Relaxed structures: amorphous SiO2/HfO2 with an oxide layer of 75% Ba and 25% Zr

Each slab has the added oxide between SiO2 below and HfO2 above. Learned potentials melted, quenched and relaxed it. DFT then relaxed only its middle, for up to 12 steps.

A slab (Ba6Hf24O106Si24Zr2), relaxed in r2SCAN:
162
Lattice="10.5 0 0 0 10.5 0 0 0 30" pbc="T T F"
O 8.038 7.598 5.485
O 9.515 9.741 5.507
O 1.297 8.131 5.57
O 1.598 0.231 5.734
O 1.614 5.299 5.687
O 8.597 4.931 5.87
O 2.584 2.646 5.984
O 6.602 9.758 5.963
Si 8.099 9.102 6.114
Si 0.568 9.525 6.068
O 4.185 0.449 6.445
Si 8.619 6.443 6.449
Si 1.216 6.733 6.411
O 0.085 3.268 6.482
Si 1.607 3.85 6.492
Si 2.69 1.112 6.567
Si 9.147 3.828 6.946
O 10.165 6.702 6.85
O 7.977 2.748 7.112
Si 5.559 10.349 7.103
O 2.138 6.81 7.746
O 8.351 9.051 7.726
O 0.426 9.484 7.694
O 7.773 6.522 7.821
O 6.371 1.012 7.85
O 2.039 4.202 8.01
O 2.243 1.185 8.136
O 9.152 0.88 8.312
Si 7.746 1.691 8.307
O 5.19 9.317 8.335
O 9.245 4.48 8.454
Si 9.56 9.828 8.482
Si 2.451 5.575 8.758
Si 8.066 5.465 9.002
O 4.051 5.562 9.004
O 6.657 4.666 9.081
Si 2.861 2.031 9.357
O 4.356 2.332 9.441
O 7.625 2.225 9.8
Si 5.429 5.511 9.815
Si 5.645 8.694 9.78
O 5.897 7.092 9.852
O 9.627 9.156 9.928
O 1.575 5.832 10.071
O 6.987 9.459 10.303
O 8.639 5.963 10.416
O 1.86 2.332 10.543
O 4.506 9.034 10.894
Si 8.448 9.327 11.035
Ba 9.62 3.054 11.178
O 5.09 4.944 11.29
O 2.056 8.203 11.385
Si 1.606 6.622 11.505
O 2.961 0.399 11.649
Ba 5.815 1.664 11.6
O 8.861 0.224 11.701
Si 3.203 9.29 11.825
Si 8.956 6.5 11.961
O 8.465 8.056 12.016
O 0.105 6.477 12.08
Si 2.392 1.903 12.233
O 3.445 3.206 12.3
O 2.712 5.804 12.353
Si 3.978 4.76 12.524
O 0.854 1.858 12.692
O 7.986 2.234 13.019
O 8.185 5.647 13.02
Si 8.304 0.659 13.2
O 3.522 8.994 13.391
O 7.011 10.265 13.484
O 4.71 5.095 13.878
O 2.928 1.44 13.993
O 9.476 0.441 14.255
Ba 6.1 7.371 14.409
Zr 0.816 1.224 14.686
O 5.471 2.089 14.82
Ba 7.216 4.075 14.99
Si 3.184 9.259 14.981
O 0.849 3.145 15.141
Si 4.055 1.538 15.246
O 1.672 9.763 15.31
O 4.238 10.383 15.594
O 3.756 7.977 15.772
Ba 7.303 0.405 16.133
O 9.605 5.124 16.144
O 0.056 1.089 16.544
O 5.897 5.876 16.467
O 3.407 2.156 16.59
Ba 3.204 5.165 16.573
Zr 10.346 3.34 16.829
O 8.432 2.668 16.961
O 9.514 8.461 16.967
Hf 0.568 9.798 17.351
Hf 9.772 6.424 17.636
O 6.407 8.792 17.631
Hf 4.308 8.811 17.684
O 1.207 6.316 17.875
O 2.193 8.748 17.973
O 1.396 3.397 18.19
Hf 6.1 6.123 18.447
O 1.576 0.68 18.581
O 7.199 0.931 18.615
O 6.514 4.074 18.633
O 7.933 6.82 18.569
O 4.3 7.129 18.625
O 4.418 0.08 18.654
Hf 3.102 2.061 18.7
O 9.563 4.511 18.756
O 3.85 4.021 18.872
Hf 8.206 8.791 18.907
O 9.713 10.186 18.929
Hf 8.045 2.801 18.956
O 10.105 7.674 19.419
Hf 1.528 7.494 19.614
Hf 5.878 0.556 20.037
O 9.757 2.292 19.991
Hf 0.609 3.952 19.988
Hf 0.478 0.587 20.237
O 4.424 1.97 20.234
Hf 5.197 3.897 20.355
O 7.032 9.356 20.439
O 1.778 2.291 20.524
O 1.604 5.653 20.516
O 5.981 5.717 20.479
O 6.839 2.396 20.605
O 1.529 9.325 20.573
O 3.394 0.515 22.179
O 8.644 0.514 22.183
O 3.392 4.014 22.181
O 8.644 4.014 22.185
O 3.394 7.514 22.178
O 8.646 7.513 22.184
O 0.866 0.514 22.372
O 6.116 0.514 22.376
O 0.864 4.015 22.376
O 6.114 4.012 22.375
O 0.865 7.515 22.375
O 6.118 7.513 22.375
Hf 1.98 2.266 22.663
Hf 7.232 2.264 22.668
Hf 1.979 5.766 22.662
Hf 7.231 5.762 22.666
Hf 1.981 9.264 22.66
Hf 7.232 9.264 22.665
Hf 4.644 0.512 23.765
Hf 9.897 0.513 23.767
Hf 4.643 4.012 23.766
Hf 9.894 4.013 23.769
Hf 4.644 7.513 23.762
Hf 9.895 7.514 23.768
O 3.349 2.266 24.137
O 8.601 2.266 24.143
O 3.348 5.769 24.136
O 8.599 5.765 24.142
O 3.35 9.267 24.135
O 8.6 9.267 24.141
O 0.542 2.262 24.189
O 5.791 2.263 24.192
O 0.541 5.764 24.19
O 5.789 5.762 24.188
O 0.543 9.264 24.188
O 5.791 9.262 24.188

A slab (Ba6Hf24O106Si24Zr2), relaxed in r2SCAN:
162
Lattice="10.5 0 0 0 10.5 0 0 0 29" pbc="T T F"
O 3.55 8.438 5
O 6.117 7.909 5.062
O 8.722 7.001 5.233
O 0.806 8.001 5.195
O 2.307 5.9 5.441
Si 2.321 7.546 5.622
O 5.354 0.035 5.659
O 6.654 5.325 5.702
Si 4.986 8.916 5.687
Si 7.18 6.887 5.792
O 6.625 2.439 6.064
Si 10.06 7.42 6.099
O 7.717 10.283 6.528
Si 6.469 0.862 6.584
O 0.992 3.598 6.635
Si 6.401 3.985 6.645
Si 1.484 5.181 6.69
O 0.138 6.085 6.86
O 4.889 4.062 7.215
O 2.421 7.739 7.237
O 9.618 8.591 7.151
O 7.299 7.582 7.278
O 4.834 8.659 7.293
Si 8.091 9.01 7.515
O 7.447 4.266 7.844
O 2.571 5.163 7.916
Si 1.266 2.675 7.97
O 0.709 1.144 8.083
Si 3.432 8.661 8.087
O 2.777 10.134 8.08
O 6.251 1.048 8.209
O 2.889 2.609 8.161
Si 3.678 4.028 8.281
Si 1.532 0.074 9.045
O 7.536 9.507 8.957
O 0.584 3.581 9.176
Si 7.67 3.946 9.405
O 0.498 6.319 9.383
O 0.878 9.117 9.442
O 3.851 7.96 9.457
Si 7.469 0.752 9.61
O 7.909 2.395 9.61
O 3.98 4.052 9.835
O 8.88 4.889 9.903
Si 0.02 4.859 10.021
O 6.416 4.702 10.208
Si 0.586 7.696 10.212
O 8.964 0.232 10.335
O 2.004 0.791 10.443
Ba 6.84 7.595 10.594
Si 4.968 4.651 10.92
Si 3.498 7.503 10.941
O 9.717 7.898 11.029
O 6.602 0.77 11.062
O 4.315 6.134 11.199
O 1.922 7.467 11.199
O 0.346 4.908 11.568
O 4.341 8.534 11.848
Zr 9.366 9.776 12.022
Si 2.061 0.971 12.076
O 4.759 3.834 12.281
Si 7.122 1.349 12.542
O 0.907 10.369 12.586
O 3.459 0.331 12.713
O 7.112 2.971 12.745
O 1.775 2.327 12.806
O 7.729 8.793 12.774
O 8.674 0.964 12.908
O 6.601 5.555 12.915
Ba 2.233 4.737 13.116
Ba 9.038 6.16 13.096
Si 3.841 9.321 13.181
Si 6.065 4.107 13.346
O 6.27 0.65 13.711
O 2.497 8.584 13.713
O 10.346 8.526 13.784
Si 1.131 9.432 14.027
O 4.865 9.071 14.361
Zr 6.907 9.328 14.68
O 5.527 3.818 14.811
O 10.21 4.516 14.774
Ba 9.997 1.906 14.989
O 1.949 6.194 15.236
O 1.358 10.461 15.236
Ba 4.506 1.554 15.41
O 8.82 9.945 15.487
O 6.806 7.583 15.806
Hf 0.281 5.834 16.029
Ba 4.076 7.142 16.117
O 9.444 7.335 16.196
O 6.271 10.335 16.348
Si 9.446 8.919 16.529
O 0.246 9.247 17.427
O 0.545 1.845 17.707
O 3.229 4.787 17.726
O 0.551 4.943 17.735
Hf 7.278 7.01 17.684
O 3.145 9.168 17.68
O 3.067 1.779 17.802
O 8.309 1.921 17.846
O 5.808 2.054 17.798
O 8.416 5.204 17.776
O 8.337 8.949 17.817
Hf 1.759 0.092 18.046
O 5.895 5.482 18.043
Hf 7.005 0.296 18.085
Hf 1.788 3.451 18.296
Hf 7.013 3.674 18.326
O 5.766 8.097 18.413
Hf 4.289 5.217 19.318
Hf 4.235 8.886 19.341
O 5.523 0.1 19.431
Hf 4.435 1.833 19.371
Hf 9.699 1.79 19.373
Hf 9.756 5.374 19.379
O 0.278 7.105 19.413
Hf 9.737 8.768 19.448
O 0.376 0.034 19.58
O 0.331 3.521 19.732
O 5.564 3.584 19.732
O 8.257 7.066 19.728
O 2.99 0.14 19.821
O 8.318 0.113 19.817
O 3.45 7.033 19.79
O 3.039 3.506 19.893
O 8.293 3.579 19.86
O 4.212 1.826 21.504
O 9.461 1.823 21.503
O 4.213 5.315 21.503
O 9.461 5.32 21.502
O 4.215 8.816 21.498
O 9.468 8.818 21.502
O 1.682 1.819 21.693
O 6.933 1.82 21.697
O 1.683 5.318 21.694
O 6.934 5.318 21.699
O 1.688 8.819 21.701
O 6.938 8.817 21.691
Hf 2.799 0.07 21.983
Hf 8.051 0.07 21.979
Hf 2.803 3.57 21.985
Hf 8.051 3.569 21.985
Hf 2.802 7.067 21.981
Hf 8.054 7.068 21.984
Hf 0.213 1.819 23.087
Hf 5.464 1.819 23.089
Hf 0.216 5.318 23.088
Hf 5.465 5.317 23.09
Hf 0.215 8.818 23.09
Hf 5.467 8.816 23.082
O 1.358 0.07 23.512
O 4.168 0.071 23.454
O 6.609 0.066 23.504
O 9.415 0.072 23.455
O 1.363 3.566 23.511
O 4.169 3.576 23.463
O 6.613 3.565 23.514
O 9.42 3.576 23.46
O 1.364 7.066 23.51
O 4.171 7.069 23.453
O 6.614 7.07 23.511
O 9.422 7.071 23.46

A slab (Ba6Hf24O106Si24Zr2), relaxed in r2SCAN:
162
Lattice="10.5 0 0 0 10.5 0 0 0 30" pbc="T T F"
O 10.174 3.996 5.477
O 0.719 6.55 5.545
O 10.313 9.225 5.638
O 7.575 3.194 5.779
O 9.475 1.37 5.869
O 2.319 4.42 5.856
O 6.128 1.006 5.955
O 4.923 3.544 6.13
Si 0.816 5 6.109
Si 9.132 2.937 6.186
Si 0.765 8.012 6.249
O 2.261 8.677 6.309
O 4.152 6.164 6.398
Si 10.264 0.127 6.522
Si 6.217 2.586 6.456
O 5.412 8.695 6.532
Si 3.755 4.588 6.629
O 3.888 0.28 6.709
O 1.303 0.606 6.738
Si 5.433 10.312 6.85
Si 2.505 10.096 7.111
Si 4.936 7.294 7.274
O 0.504 5.069 7.708
O 6.242 6.45 7.722
O 9.269 3.171 7.79
O 0.287 7.834 7.793
O 9.679 10.195 7.985
O 6.409 2.52 8.082
O 8.171 8.088 8.143
O 3.454 4.271 8.192
O 6.099 10.469 8.332
Si 9.619 8.668 8.543
Si 9.75 4.507 8.575
O 4.032 7.667 8.579
O 8.523 5.543 8.701
Si 7.463 6.754 8.714
O 2.544 9.824 8.703
Si 6.594 1.3 9.143
Si 3.083 3.531 9.602
Si 3.312 8.706 9.64
Ba 0.463 1.345 9.684
O 1.452 3.837 9.671
O 8.007 0.832 9.915
O 3.188 1.991 9.915
O 10.25 8.905 9.995
O 9.637 3.993 10.166
O 6.944 6.981 10.212
O 5.728 1.734 10.416
O 0.936 6.345 10.377
O 4.361 9.522 10.542
O 2.137 8.355 10.668
O 3.285 4.723 10.828
Si 1.649 5.008 10.841
Si 0.48 7.809 11.075
O 9.348 7.207 11.377
Si 8.016 0.173 11.466
Si 7.806 7.585 11.466
O 7.436 9.168 11.474
Zr 3.356 0.194 11.843
Si 9.854 3.988 11.801
O 9.523 0.034 12.018
O 1.451 0.913 12.004
Si 5.882 2.083 12.023
O 9.863 2.437 12.181
O 0.873 4.505 12.163
O 6.015 3.598 12.336
O 7.173 1.125 12.464
O 0.719 8.218 12.64
O 8.796 4.766 12.671
Si 0.038 1.073 12.815
O 4.59 1.388 12.763
O 7.178 6.851 12.779
Ba 4.817 5.554 13.209
O 3.035 9.439 13.327
Si 8.104 5.802 13.704
Si 1.981 8.205 13.715
O 2.663 6.754 13.764
O 0.07 0.94 14.366
O 7.094 5.041 14.701
O 9.011 6.638 14.7
O 1.356 8.581 15.161
Ba 9.366 9.231 15.452
Ba 2.272 0.288 16.135
Ba 7.748 2.583 16.103
Ba 1.363 6.064 16.158
Zr 7.83 5.983 16.576
O 9.369 4.412 16.805
O 6.359 7.325 16.854
O 9.541 7.277 17.044
O 0.084 0.396 17.072
O 6.374 4.469 17.114
O 3.139 4.62 17.838
O 3.212 7.16 17.829
O 6.166 2.122 18.328
Hf 5.069 7.843 18.297
O 3.609 2.073 18.426
Hf 4.961 3.937 18.405
O 3.685 9.632 18.415
O 6.263 9.662 18.37
O 8.743 2.319 18.512
O 8.27 5.842 18.738
Hf 9.777 4.184 18.76
O 9.037 9.425 18.752
Hf 10.103 0.781 18.895
Hf 4.999 0.618 19.006
O 0.661 5.706 18.998
Hf 9.848 7.493 18.961
O 0.713 2.796 19.079
O 5.091 5.896 19.146
O 1.075 8.299 19.312
Hf 2.769 5.934 19.378
O 1.251 0.494 19.961
Hf 2.394 2.317 20.032
Hf 7.428 2.353 20.116
O 6.243 7.801 20.068
Hf 2.494 9.333 20.086
Hf 7.496 9.433 20.085
O 6.178 3.962 20.174
Hf 6.942 5.886 20.25
O 3.336 4.103 20.433
O 6.317 0.636 20.51
O 3.499 7.611 20.524
O 3.657 0.647 20.607
O 8.82 0.691 20.59
O 8.774 4.038 20.556
O 8.694 7.602 20.624
O 2.344 2.376 22.22
O 7.595 2.378 22.224
O 2.335 5.862 22.223
O 7.585 5.862 22.224
O 2.342 9.366 22.221
O 7.594 9.365 22.223
O 4.869 2.371 22.417
O 10.118 2.367 22.414
O 4.861 5.87 22.424
O 10.112 5.864 22.419
O 4.864 9.367 22.418
O 10.119 9.362 22.411
Hf 3.754 0.62 22.706
Hf 9.005 0.615 22.704
Hf 3.748 4.118 22.709
Hf 8.995 4.114 22.71
Hf 3.748 7.617 22.71
Hf 9 7.613 22.707
Hf 1.086 2.367 23.802
Hf 6.337 2.37 23.807
Hf 1.081 5.862 23.806
Hf 6.332 5.867 23.81
Hf 1.085 9.363 23.802
Hf 6.335 9.367 23.804
O 2.376 0.619 24.171
O 5.188 0.618 24.232
O 7.628 0.619 24.171
O 10.437 0.613 24.229
O 2.372 4.116 24.18
O 5.181 4.118 24.238
O 7.622 4.118 24.185
O 10.431 4.114 24.236
O 2.373 7.615 24.177
O 5.183 7.622 24.24
O 7.625 7.615 24.175
O 10.433 7.615 24.235

A slab (Ba6Hf24O106Si24Zr2), relaxed in r2SCAN:
162
Lattice="10.5 0 0 0 10.5 0 0 0 30" pbc="T T F"
O 3.506 0.895 5.4
O 6.03 0.002 5.527
O 8.492 1.073 5.628
O 0.724 1.404 5.551
O 3.828 8.836 5.839
Si 4.524 10.298 6.064
Si 2.151 1.126 6.283
Si 9.848 1.529 6.408
O 1.508 7.546 6.401
Si 7.138 0.727 6.473
O 4.62 3.964 6.513
O 7.426 4.479 6.457
O 1.972 4.996 6.609
O 9.909 5.659 6.691
O 9.697 3.078 6.814
Si 2.565 8.672 6.884
O 6.497 2.115 7.044
O 1.912 10.171 7.005
Si 6.124 3.7 7.115
Si 0.924 6.165 7.075
O 2.488 2.455 7.179
Si 3.104 3.962 7.18
Si 8.919 4.444 7.162
O 4.598 0.019 7.701
O 9.974 0.565 7.721
O 7.571 10.186 7.657
O 3.237 8.404 8.358
Si 8.942 10.105 8.539
O 3.309 4.565 8.645
O 0.801 6.593 8.644
O 6.092 4.233 8.659
O 8.658 4.427 8.781
O 9.435 8.549 8.774
Si 4.135 9.627 8.986
O 6.886 6.563 9.264
Si 7.268 4.971 9.538
O 5.434 8.842 9.582
Si 10.454 7.589 9.662
O 8.796 0.385 9.952
Si 3.679 5.044 10.112
O 4.33 6.505 10.111
Si 5.749 7.343 10.14
O 3.392 10.492 10.132
Ba 0.841 2.32 10.47
O 1.162 8.287 10.5
O 2.203 4.887 10.793
O 9.507 7.095 10.924
O 4.617 4.04 10.977
O 7.385 4.59 11.037
Si 8.493 0.429 11.576
O 6.235 7.422 11.648
Si 3.242 0.019 11.808
O 7.057 1.131 11.871
O 8.424 9.368 12.015
Si 1.52 8.068 12.096
O 2.206 1.169 12.175
O 9.624 1.376 12.205
Si 9.2 7.978 12.312
O 2.742 9.057 12.34
O 4.715 0.165 12.441
Si 1.891 4.965 12.41
Si 4.723 4.035 12.591
O 0.611 4.056 12.641
O 1.841 6.577 12.643
O 0.157 8.465 12.915
Si 5.883 1.094 13.017
Ba 8.512 3.818 12.98
O 5.26 2.617 13.129
O 3.228 4.361 13.145
O 5.752 5.047 13.334
O 8.428 7.096 13.414
Hf 6.397 6.926 13.515
O 5.008 8.125 13.996
O 6.481 0.823 14.456
Ba 0.551 1.673 14.467
O 9.378 3.692 15.383
O 3.588 5.962 15.625
O 2.673 9.234 15.685
O 9.041 10.463 15.743
O 6.305 6.61 15.812
Zr 4.255 7.92 15.772
Ba 5.487 3.541 15.905
O 1.973 3.735 15.899
Ba 0.034 8.539 16.349
Hf 7.187 0.217 16.358
Si 2.41 5.232 16.409
O 1.02 6.059 16.427
O 5.323 9.623 16.435
O 3.647 1.729 16.517
O 8.769 6.429 16.669
Zr 10.005 4.764 16.831
O 6.819 1.928 17.117
Si 7.227 6.326 17.122
Hf 3.541 10.335 17.159
Hf 2.301 2.647 17.676
O 3.517 8.178 17.846
O 2.973 4.799 17.92
O 6.993 4.883 17.925
O 0.338 3.166 17.954
O 1.768 0.68 18.115
O 7.392 9.973 18.295
O 6.809 7.272 18.368
O 10.156 5.34 18.984
O 10.431 8.532 19.025
O 4.076 10.409 19.129
O 3.486 2.714 19.333
O 9.311 1.577 19.499
Ba 6.777 1.807 19.662
Hf 7.213 8.708 19.73
Hf 3.601 8.227 19.766
Hf 10.301 3.317 19.899
O 4.79 6.513 19.863
Hf 10.431 10.491 19.921
Hf 3.397 4.993 19.963
Hf 6.86 5.532 19.964
O 2.106 6.795 20.061
Hf 10.478 6.873 20.116
Hf 2.924 1.013 20.281
O 1.104 1.699 20.416
O 8.334 6.954 20.361
O 8.424 4.068 20.515
O 5.321 4.182 20.543
O 1.599 4.211 20.608
O 5.395 9.011 20.591
O 1.881 9.615 20.561
O 8.737 9.639 20.654
O 3.428 0.27 22.194
O 6.932 0.271 22.196
O 10.433 0.272 22.19
O 3.419 5.522 22.186
O 6.924 5.521 22.182
O 10.434 5.521 22.186
O 3.431 2.994 22.387
O 6.935 2.996 22.384
O 10.434 2.995 22.389
O 3.427 8.246 22.387
O 6.928 8.245 22.378
O 10.427 8.246 22.381
Hf 1.682 4.112 22.674
Hf 5.181 4.111 22.668
Hf 8.685 4.11 22.671
Hf 1.677 9.363 22.675
Hf 5.179 9.363 22.678
Hf 8.679 9.363 22.674
Hf 3.433 1.525 23.777
Hf 6.934 1.528 23.777
Hf 10.433 1.524 23.778
Hf 3.425 6.773 23.772
Hf 6.926 6.775 23.767
Hf 10.427 6.777 23.771
O 1.68 0.232 24.149
O 8.686 0.232 24.148
O 1.678 5.483 24.148
O 5.174 5.482 24.137
O 8.678 5.484 24.138
O 5.181 0.233 24.151
O 1.684 2.675 24.205
O 5.185 2.675 24.197
O 8.682 2.675 24.204
O 1.674 7.925 24.201
O 5.179 7.922 24.2
O 8.675 7.925 24.198

A slab (Ba6Hf24O106Si24Zr2), relaxed in r2SCAN:
162
Lattice="10.5 0 0 0 10.5 0 0 0 30" pbc="T T F"
O 4.682 3.587 5.468
O 5.248 6.187 5.545
O 3.889 1.062 5.552
O 7.399 4.626 5.58
O 4.439 8.883 5.642
O 2.062 2.992 5.905
O 0.279 1.008 5.984
Si 5.783 4.693 5.963
Si 3.622 2.554 6.191
O 9.86 3.636 6.156
O 8.658 9.953 6.241
O 9.553 6.292 6.314
Si 5.192 7.603 6.34
Si 4.602 10.347 6.349
O 6.201 0.14 6.517
Si 0.587 2.57 6.477
Si 8.778 4.847 6.48
O 6.732 8.081 6.617
O 0.325 8.695 6.752
Si 10.162 10.208 6.782
Si 7.301 9.563 7.019
Si 10.303 7.266 7.405
O 5.727 4.439 7.556
O 4.367 7.405 7.71
O 3.867 2.398 7.811
O 4.069 10.345 7.894
O 8.222 4.952 8.027
O 1.017 6.368 8.021
O 0.714 2.523 8.092
O 10.142 0.188 8.336
O 9.318 7.638 8.65
O 7.586 9.566 8.622
Si 6.739 4.906 8.713
Si 4.22 1.172 8.836
Si 10.347 1.604 9.103
Si 4.479 6.776 9.184
O 8.837 2.21 9.275
O 3.192 5.778 9.385
O 5.934 6.144 9.372
Si 1.651 6.308 9.534
Si 8.445 8.6 9.638
O 5.63 1.219 9.67
O 3.061 1.223 9.967
O 7.083 4.069 10.013
O 1.706 7.78 10.254
O 4.301 7.953 10.276
Si 8.246 3.077 10.508
O 0.326 1.218 10.614
O 0.762 5.444 10.601
O 9.454 9.492 10.603
O 7.7 7.695 10.678
O 2.041 3.335 11.033
O 9.573 3.696 11.2
Si 5.915 1.457 11.278
Si 2.974 8.062 11.28
Si 2.992 2.058 11.364
Si 0.664 4.069 11.491
Si 10.099 0.093 11.573
O 7.27 2.313 11.551
O 4.577 2.255 11.79
O 3.091 9.599 11.786
O 6.334 0.108 12.127
Ba 5.917 7.778 12.4
O 8.999 0.772 12.536
O 3.11 7.093 12.508
Ba 9.645 7.26 12.52
O 0.652 9.852 12.576
O 2.317 1.364 12.651
Si 2.209 10.279 12.987
O 0.623 4 13.093
Si 7.636 0.131 13.268
O 7.993 9.135 13.693
O 7.7 6.31 13.849
O 0.503 6.232 14.31
O 7.154 1.067 14.465
Si 1.015 4.746 14.521
O 2.629 9.912 14.458
Ba 8.313 3.356 14.876
O 2.578 4.687 14.949
O 5.311 7.987 15.016
Ba 2.724 7.334 15.173
Zr 6.725 6.722 15.457
O 6.25 4.781 15.619
Ba 4.941 0.159 15.739
O 0.4 3.879 15.789
Ba 9.477 9.232 16.502
O 3.874 2.607 16.721
Zr 2.279 3.946 16.939
O 0.496 7.332 16.88
O 7.015 2.486 17.06
Hf 5.446 3.871 17.146
O 7.686 7.416 17.063
O 3.807 5.333 17.341
O 8.576 0.209 18.498
O 1.983 2.67 18.545
O 2.501 10.396 18.534
O 5.424 0.192 18.579
O 1.693 5.156 18.616
O 6.021 5.155 18.644
Hf 0.179 6.604 18.606
O 8.936 5.408 18.688
O 5.349 7.716 18.709
Hf 7.049 1.475 18.832
O 5.282 2.705 18.922
Hf 7.313 6.824 18.992
Hf 3.578 1.543 19.065
Hf 3.617 6.721 19.106
O 9.368 8.045 19.172
O 1.802 7.694 19.278
O 7.415 3.004 20.144
Hf 5.435 9.337 20.203
Hf 2.088 9.476 20.217
Hf 8.859 9.668 20.229
O 10.488 2.952 20.328
Hf 1.7 3.905 20.283
Hf 5.532 4.109 20.362
Hf 9.015 4.249 20.357
O 7.19 8.329 20.36
O 3.536 2.992 20.575
O 3.891 5.52 20.615
O 3.777 8.26 20.555
O 3.735 0.309 20.744
O 7.122 0.338 20.712
O 0.22 5.54 20.75
O 0.24 10.306 20.674
O 7.203 5.548 20.793
O 1.957 4.362 22.403
O 5.456 4.362 22.403
O 8.951 4.364 22.406
O 1.967 9.612 22.399
O 5.468 9.612 22.404
O 8.962 9.614 22.4
O 1.959 1.641 22.593
O 5.461 1.64 22.6
O 8.96 1.644 22.597
O 1.961 6.891 22.597
O 5.463 6.891 22.599
O 8.962 6.891 22.598
Hf 0.21 0.529 22.879
Hf 3.71 0.527 22.883
Hf 7.211 0.527 22.886
Hf 0.21 5.778 22.886
Hf 3.711 5.778 22.884
Hf 7.21 5.777 22.887
Hf 1.957 3.113 23.986
Hf 5.457 3.115 23.989
Hf 8.957 3.114 23.99
Hf 1.964 8.365 23.985
Hf 5.465 8.365 23.99
Hf 8.964 8.365 23.987
O 0.209 1.966 24.41
O 3.705 1.97 24.409
O 7.209 1.967 24.414
O 0.202 4.409 24.36
O 3.706 4.412 24.361
O 7.2 4.409 24.364
O 0.214 7.219 24.413
O 3.712 7.221 24.409
O 7.215 7.217 24.415
O 0.213 9.661 24.352
O 3.715 9.663 24.361
O 7.216 9.661 24.362

A slab (Ba6Hf24O106Si24Zr2), relaxed in r2SCAN:
162
Lattice="10.5 0 0 0 10.5 0 0 0 30" pbc="T T F"
O 6.951 3.549 5.381
O 6.337 0.711 5.45
O 8.089 6.135 5.706
O 4.456 2.57 5.751
O 9.718 8.455 5.763
Si 6.037 2.273 5.892
O 7.079 8.586 5.933
O 1.895 8.942 5.915
O 0.237 0.528 6.058
Si 8.378 7.651 6.298
O 2.039 2.406 6.388
Si 7.242 4.876 6.353
O 3.613 6.975 6.442
Si 0.393 9.435 6.357
O 4.548 9.423 6.422
Si 6.135 9.835 6.372
O 5.799 5.492 6.747
Si 3.227 8.515 6.77
O 9.952 2.892 6.879
Si 0.662 1.818 6.964
Si 3.451 2.865 7.007
O 3.433 4.455 7.289
Si 4.321 5.8 7.313
O 6.229 2.314 7.49
O 8.01 4.345 7.698
O 8.595 7.397 7.886
O 6.647 10.227 7.869
O 0.296 9.447 7.97
Si 8.977 3.139 8.161
O 2.76 8.645 8.344
O 3.767 2.085 8.424
Si 6.831 1.205 8.49
O 0.946 1.65 8.574
O 8.358 1.677 8.592
O 4.397 6.359 8.809
Si 1.286 8.733 9.031
O 0.512 7.299 9.208
O 9.843 3.504 9.468
Si 8.382 7.837 9.486
O 5.947 1.281 9.816
Si 0.348 2.311 9.926
O 6.826 7.958 9.949
Si 4.331 1.648 9.953
O 9.033 9.255 10.087
O 3.615 0.177 10.331
Si 3.898 6.465 10.315
O 1.129 9.688 10.311
O 8.985 6.658 10.447
O 2.972 5.209 10.579
O 3.173 7.898 10.61
Si 0.089 6.598 10.661
O 10.021 1.201 10.797
O 1.503 2.874 10.881
Si 10.152 10.102 10.898
O 4.201 2.666 11.142
O 0.506 5.139 11.131
Si 3.615 9.359 11.24
O 5.184 6.457 11.326
Si 6.124 7.821 11.414
Si 1.911 4.365 11.475
O 5.134 9.077 11.739
O 0.716 7.494 11.859
O 2.59 9.442 12.547
O 10.386 9.803 12.501
O 7.112 7.657 12.637
Si 1.108 8.714 12.825
O 2.365 4.233 12.976
Ba 5.06 4.065 13.114
Ba 1.362 1.912 13.689
Si 6.938 7.691 14.292
O 1.121 8.31 14.36
O 7.05 3.533 14.742
O 6.137 6.303 14.693
O 8.512 7.579 14.7
O 6.223 8.958 14.869
Ba 3.801 9.292 15.217
O 0.161 0.256 15.355
O 2.998 1.228 15.539
Zr 9.88 8.828 15.484
O 0.027 3.165 15.601
O 4.104 4.207 15.997
Ba 8.867 5.183 15.987
O 5.634 1.624 16.107
Si 6.867 2.668 16.06
Hf 5.358 5.751 16.512
O 8.212 1.894 16.567
O 4.01 7.076 16.646
Zr 10.19 1.642 16.699
Hf 3.787 2.421 16.822
O 10.286 7.455 16.839
O 9.013 9.726 17.063
Ba 1.881 5.783 17.188
O 6.597 3.756 17.317
O 7.028 6.519 17.372
O 1.978 2.902 17.585
Ba 6.748 0.058 18.006
Hf 9.612 8.562 18.576
O 10.336 1.726 18.835
O 4.764 1.988 18.77
O 10.377 4.845 18.813
O 1.007 8.735 18.872
O 5.16 5.299 18.964
O 5.842 8.448 19.093
Hf 6.763 6.666 19.31
Hf 1.189 3.258 19.405
Hf 6.39 3.421 19.377
O 2.479 4.818 19.645
O 8.695 7.112 19.606
O 8.746 10.006 19.689
O 7.63 2.009 19.857
O 7.629 4.862 20.088
O 3.159 10.001 20.342
Hf 9.381 1.173 20.516
Hf 9.595 5.38 20.537
O 2.328 2.18 20.563
O 3.142 7.326 20.585
Hf 4.061 1.45 20.655
Hf 3.98 5.414 20.657
Hf 1.549 8.699 20.718
Hf 4.71 8.717 20.683
O 5.109 3.43 21.025
O 10.374 3.442 21.069
O 5.603 6.827 21.149
O 0.381 6.934 21.139
O 0.414 10.362 21.201
O 5.532 10.494 21.168
O 4.185 1.658 22.797
O 9.437 1.657 22.79
O 4.186 5.157 22.797
O 9.437 5.158 22.791
O 4.187 8.656 22.796
O 9.438 8.657 22.792
O 1.464 1.652 22.992
O 6.712 1.652 22.992
O 1.464 5.153 22.99
O 6.713 5.153 22.991
O 1.465 8.653 22.988
O 6.715 8.652 22.992
Hf 0.352 3.402 23.275
Hf 5.6 3.403 23.28
Hf 0.351 6.902 23.274
Hf 5.601 6.902 23.28
Hf 0.352 10.402 23.276
Hf 5.601 10.401 23.281
Hf 2.937 1.651 24.381
Hf 8.189 1.652 24.376
Hf 2.936 5.152 24.381
Hf 8.188 5.152 24.377
Hf 2.937 8.651 24.379
Hf 8.189 8.65 24.378
O 9.484 3.404 24.747
O 9.485 6.905 24.749
O 9.484 10.406 24.748
O 1.791 3.403 24.803
O 4.233 3.404 24.755
O 7.044 3.403 24.803
O 1.791 6.902 24.802
O 4.232 6.905 24.754
O 7.043 6.901 24.805
O 1.792 10.402 24.803
O 4.232 10.404 24.753
O 7.044 10.402 24.804
